Relaxed point defects in Cs2UO4 (I4/mmm)

Each is one defect in a periodic cell, named by the atoms that it adds and removes. Nearby atoms may have rearranged, and its site needn't be the most stable one. Unless it was free, the lattice is the bulk crystal's, which may come from another functional.

One interstitial H atom (Cs14HO28U7, atomic moments summing to 1 μB), loosely relaxed in r2SCAN:
50
Lattice="8.8071 -4.4035 0 2.2018 6.6053 -7.4871 2.2018 6.6053 7.4871" pbc="T T T"
O 2.228 6.515 -5.541
Cs 4.424 4.361 -5.13
Cs 8.78 4.392 -4.995
Cs 2.23 6.608 -2.366
Cs 11.033 6.594 -2.352
Cs 2.177 2.179 -2.329
Cs 6.599 2.218 -2.346
Cs 6.618 6.61 -2.332
O 4.425 -0.016 -1.931
O 8.816 0.074 -1.943
O 4.41 4.376 -1.926
O 8.82 4.446 -1.936
O 4.424 8.748 -1.934
O 8.841 8.817 -1.931
H 7.653 -2.254 0.004
O 4.446 -2.2 0.003
O 8.621 -2.21 0.002
O 2.22 -0.006 0.003
U 4.426 -0.012 0.003
O 6.628 -0.013 0.002
U 8.825 0.143 0.003
O 4.421 2.178 0.004
O 8.813 2.317 0.004
O 2.208 4.366 0.004
U 4.418 4.376 0.004
O 6.613 4.427 0.004
O 11.023 4.392 0.003
U 8.825 4.455 0.004
O 4.4 6.559 0.003
O 8.854 6.636 0.003
U 4.419 8.739 0.004
O 6.64 8.774 0.004
U 8.837 8.818 0.003
O 11.042 8.843 0.003
O 4.427 10.878 0.004
U 4.438 13.053 0.003
O 4.426 -0.017 1.937
O 8.815 0.072 1.948
O 4.411 4.377 1.935
O 8.821 4.447 1.944
O 4.424 8.748 1.942
O 8.842 8.818 1.938
Cs 2.179 2.178 2.335
Cs 6.621 6.61 2.339
Cs 6.602 2.217 2.353
Cs 2.231 6.606 2.373
Cs 11.036 6.594 2.359
Cs 8.777 4.391 5.002
Cs 4.422 4.361 5.136
O 2.228 6.513 5.546
